Relaxed point defects in Co4AlSi3 (R3)

Each is one defect in a periodic cell, named by the atoms that it adds and removes. Nearby atoms may have rearranged, and its site needn't be the most stable one. Unless it was free, the lattice is the bulk crystal's, which may come from another functional.

One Co vacancy (Al12Co47Si36, net moment 8.4 μB), relaxed in r2SCAN:
95
Lattice="-3.1104 5.4156 7.7384 -3.1354 5.4154 -7.7483 -9.3381 -5.4049 7.7281" pbc="T T T"
Al -3.133 5.413 -4.613
Si -4.654 3.384 -3.651
Co -2.423 4.005 -2.835
Co -4.716 5.503 -2.845
Al -9.369 1.818 -2.041
Al -3.118 1.806 -2.043
Al -6.24 7.234 -2.047
Co -6.254 3.631 -1.81
Si -6.821 1.5 -1.077
Si -4.111 4.148 -1.062
Si -7.771 5.196 -1.08
Co -8.654 0.413 -0.279
Co -2.405 0.389 -0.265
Co -4.7 1.898 -0.278
Co -8.497 3.121 -0.271
Co -2.251 3.095 -0.264
Co -5.531 5.794 -0.271
Co -7.821 7.317 -0.262
Co -5.373 8.539 -0.268
Co -10.926 1.908 -0.247
Al -6.221 3.602 0.55
Co -12.488 0.048 0.772
Co -6.252 -0.017 0.755
Co -9.352 5.421 0.754
Si -4.116 0.549 1.502
Si -10.347 0.552 1.53
Si -7.761 1.575 1.525
Si -9.971 3.321 1.525
Si -3.666 3.253 1.498
Si -7.214 5.954 1.509
Si -4.644 6.992 1.505
Si -6.827 8.723 1.517
Si -1.553 1.691 1.559
Co -8.48 -0.476 2.309
Co -2.246 -0.457 2.302
Co -11.803 2.205 2.303
Co -5.525 2.178 2.318
Co -7.818 3.702 2.318
Co -5.331 4.932 2.3
Co -8.643 7.61 2.309
Al -6.236 0.004 3.124
Al -9.34 5.422 3.109
Co -9.376 1.836 3.349
Co -3.093 1.831 3.327
Co -6.237 7.222 3.344
Si -13.475 2.38 4.001
Si -7.769 -2.014 4.082
Si -9.937 -0.31 4.09
Si -3.714 -0.296 4.098
Si -7.221 2.346 4.09
Si -10.899 3.405 4.065
Si -4.629 3.381 4.072
Si -6.81 5.096 4.08
Si -10.332 7.78 4.097
Co -5.523 -1.426 4.89
Co -7.805 0.101 4.914
Co -5.35 1.331 4.892
Co -11.61 1.35 4.87
Co -8.638 4.005 4.889
Co -2.372 4.025 4.909
Co -10.914 5.528 4.887
Co -4.656 5.501 4.9
Co -8.468 6.743 4.875
Al -9.346 1.811 5.698
Co -9.341 -1.796 5.946
Co -12.458 3.63 5.933
Co -6.226 3.632 5.925
Si -13.076 1.507 6.648
Si -9.931 -3.905 6.685
Si -7.225 -1.25 6.687
Si -10.887 -0.234 6.682
Si -6.82 1.49 6.669
Si -10.325 4.161 6.665
Si -4.092 4.156 6.688
Si -14.014 5.196 6.684
Si -7.758 5.192 6.667
Co -10.947 1.915 7.447
Co -8.657 0.389 7.477
Co -8.455 3.131 7.463
Al -12.471 3.619 8.289
Al -6.216 3.614 8.284
Al -9.438 -1.788 8.357
Co -12.442 0.005 8.506
Si -10.321 0.584 9.219
Si -7.737 1.58 9.244
Si -9.949 3.309 9.235
Co -11.739 2.174 10.044
Co -8.489 -0.455 10.066
Co -14.04 3.713 10.06
Co -7.805 3.702 10.054
Al -12.397 -0.055 10.832
Co -9.335 1.823 11.1
Si -9.903 -0.299 11.844
Si -13.447 2.36 11.818
Co -11.593 1.322 12.607

One Al vacancy (Al11Co48Si36, net moment 0.1 μB), relaxed in r2SCAN:
95
Lattice="-3.1104 5.4156 7.7384 -3.1354 5.4154 -7.7483 -9.3381 -5.4049 7.7281" pbc="T T T"
Co -3.137 5.416 -6.948
Si -4.605 3.433 -3.682
Co -4.668 5.539 -2.852
Co -2.448 4 -2.847
Al -9.361 1.808 -2.041
Al -3.116 1.811 -2.036
Al -6.242 7.225 -2.03
Co -6.238 3.63 -1.808
Si -6.83 1.499 -1.076
Si -4.103 4.169 -1.083
Si -7.773 5.192 -1.072
Co -8.645 0.388 -0.271
Co -2.418 0.396 -0.252
Co -10.931 1.907 -0.263
Co -4.689 1.896 -0.255
Co -8.483 3.134 -0.281
Co -2.253 3.12 -0.264
Co -5.536 5.805 -0.264
Co -7.822 7.315 -0.255
Co -5.373 8.54 -0.267
Al -6.235 3.616 0.546
Co -6.239 0.015 0.773
Co -9.363 5.426 0.76
Co -3.13 5.427 0.775
Si -10.395 0.536 1.539
Si -4.091 0.547 1.526
Si -7.775 1.582 1.506
Si -9.962 3.292 1.508
Si -3.711 3.298 1.523
Si -7.231 5.969 1.516
Si -4.659 7.006 1.516
Si -1.487 1.541 1.559
Si -6.83 8.769 1.551
Co -8.487 -0.475 2.292
Co -2.226 -0.488 2.315
Co -11.785 2.183 2.302
Co -5.525 2.189 2.316
Co -7.817 3.703 2.321
Co -5.364 4.941 2.308
Co -8.646 7.612 2.311
Al -6.229 0 3.127
Al -9.355 5.419 3.117
Co -9.364 1.821 3.348
Co -3.125 1.803 3.371
Co -6.231 7.234 3.352
Si -13.448 2.312 4.046
Si -7.771 -2.026 4.091
Si -10.003 -0.291 4.056
Si -3.685 -0.322 4.098
Si -7.227 2.351 4.095
Si -10.896 3.38 4.073
Si -4.643 3.384 4.097
Si -6.831 5.11 4.094
Si -10.338 7.773 4.091
Co -5.518 -1.418 4.898
Co -7.823 0.091 4.894
Co -11.597 1.297 4.854
Co -5.359 1.325 4.886
Co -8.643 3.998 4.891
Co -2.397 3.986 4.898
Co -10.928 5.511 4.898
Co -4.692 5.502 4.911
Co -8.471 6.76 4.872
Al -9.354 1.807 5.698
Co -9.364 -1.789 5.931
Co -12.468 3.626 5.92
Co -6.233 3.624 5.933
Si -10.894 -0.222 6.646
Si -13.054 1.497 6.65
Si -9.928 -3.923 6.684
Si -7.224 -1.26 6.676
Si -6.823 1.496 6.677
Si -10.338 4.158 6.669
Si -4.097 4.166 6.698
Si -14.011 5.193 6.675
Si -7.759 5.193 6.665
Co -8.641 0.388 7.471
Co -10.924 1.899 7.478
Co -8.469 3.134 7.458
Al -9.338 -1.801 8.286
Al -12.467 3.614 8.272
Al -6.22 3.617 8.289
Si -9.934 3.3 9.248
Si -10.336 0.548 9.255
Si -7.753 1.579 9.25
Co -8.467 -0.474 10.048
Co -11.757 2.207 10.049
Co -10.927 -1.709 10.053
Co -14.037 3.732 10.055
Co -7.794 3.702 10.066
Al -12.455 0.012 10.86
Co -9.345 1.825 11.091
Si -9.929 -0.312 11.83
Si -13.453 2.378 11.834
Co -11.585 1.333 12.62

One Si vacancy (Al12Co48Si35, net moment 19.7 μB), relaxed in r2SCAN:
95
Lattice="-3.1104 5.4156 7.7384 -3.1354 5.4154 -7.7483 -9.3381 -5.4049 7.7281" pbc="T T T"
Si -4.668 3.388 -3.632
Co -2.442 4.008 -2.861
Co -4.684 5.518 -2.858
Al -9.364 1.822 -2.04
Al -3.129 1.811 -2.016
Al -6.234 7.217 -2.019
Co -6.261 3.598 -1.817
Si -7.76 5.197 -1.077
Si -6.874 1.517 -0.986
Si -4.12 4.157 -1.046
Co -8.678 0.377 -0.287
Co -2.391 0.375 -0.266
Co -10.913 1.895 -0.256
Co -4.722 1.901 -0.267
Co -2.249 3.11 -0.252
Co -8.512 3.189 -0.329
Co -5.558 5.789 -0.252
Co -7.841 7.315 -0.271
Co -5.365 8.564 -0.271
Al -6.288 3.563 0.571
Co -6.224 -0.019 0.731
Co -12.452 0.024 0.784
Co -9.374 5.426 0.784
Si -10.257 0.596 1.512
Si -4.126 0.569 1.506
Si -1.531 1.587 1.502
Si -9.861 3.228 1.5
Si -3.696 3.321 1.507
Si -7.229 5.945 1.5
Si -4.652 6.973 1.506
Si -6.826 8.713 1.496
Co -8.491 -0.534 2.332
Co -2.259 -0.481 2.304
Co -11.758 2.217 2.298
Co -5.466 2.245 2.343
Co -7.814 3.743 2.316
Co -5.379 4.927 2.337
Co -8.645 7.63 2.308
Al -12.459 0.009 3.108
Al -6.269 0.064 3.063
Al -9.355 5.411 3.12
Al -3.12 5.418 3.136
Co -9.378 1.818 3.383
Co -3.098 1.804 3.377
Co -6.246 7.223 3.369
Si -7.234 2.337 3.981
Si -7.777 -2.04 4.087
Si -9.935 -0.313 4.088
Si -3.697 -0.31 4.095
Si -13.452 2.357 4.087
Si -10.889 3.382 4.086
Si -4.637 3.397 4.108
Si -6.835 5.091 4.086
Si -10.346 7.777 4.097
Co -5.534 -1.378 4.861
Co -7.789 0.102 4.872
Co -11.609 1.317 4.892
Co -5.368 1.325 4.885
Co -8.651 4.016 4.901
Co -2.404 3.986 4.91
Co -10.931 5.502 4.882
Co -4.711 5.521 4.904
Co -8.504 6.73 4.898
Al -9.338 1.808 5.698
Co -9.345 -1.781 5.914
Co -12.464 3.601 5.935
Co -6.242 3.602 5.928
Si -9.929 -3.895 6.666
Si -7.238 -1.248 6.667
Si -10.894 -0.242 6.672
Si -13.075 1.482 6.681
Si -6.825 1.492 6.66
Si -4.101 4.149 6.671
Si -10.34 4.175 6.68
Si -13.996 5.202 6.654
Si -7.763 5.189 6.679
Co -8.641 0.412 7.487
Co -10.908 1.898 7.454
Co -8.483 3.116 7.469
Al -9.334 -1.802 8.271
Al -12.459 3.623 8.282
Al -6.227 3.614 8.274
Co -12.453 0.027 8.498
Si -10.343 0.558 9.256
Si -7.767 1.583 9.262
Si -9.952 3.328 9.258
Co -8.484 -0.487 10.047
Co -11.766 2.205 10.043
Co -14.033 3.688 10.043
Co -7.788 3.714 10.045
Co -10.884 -1.71 10.083
Co -9.31 1.812 11.093
Si -9.942 -0.296 11.837
Si -13.433 2.358 11.84
Co -11.578 1.315 12.642
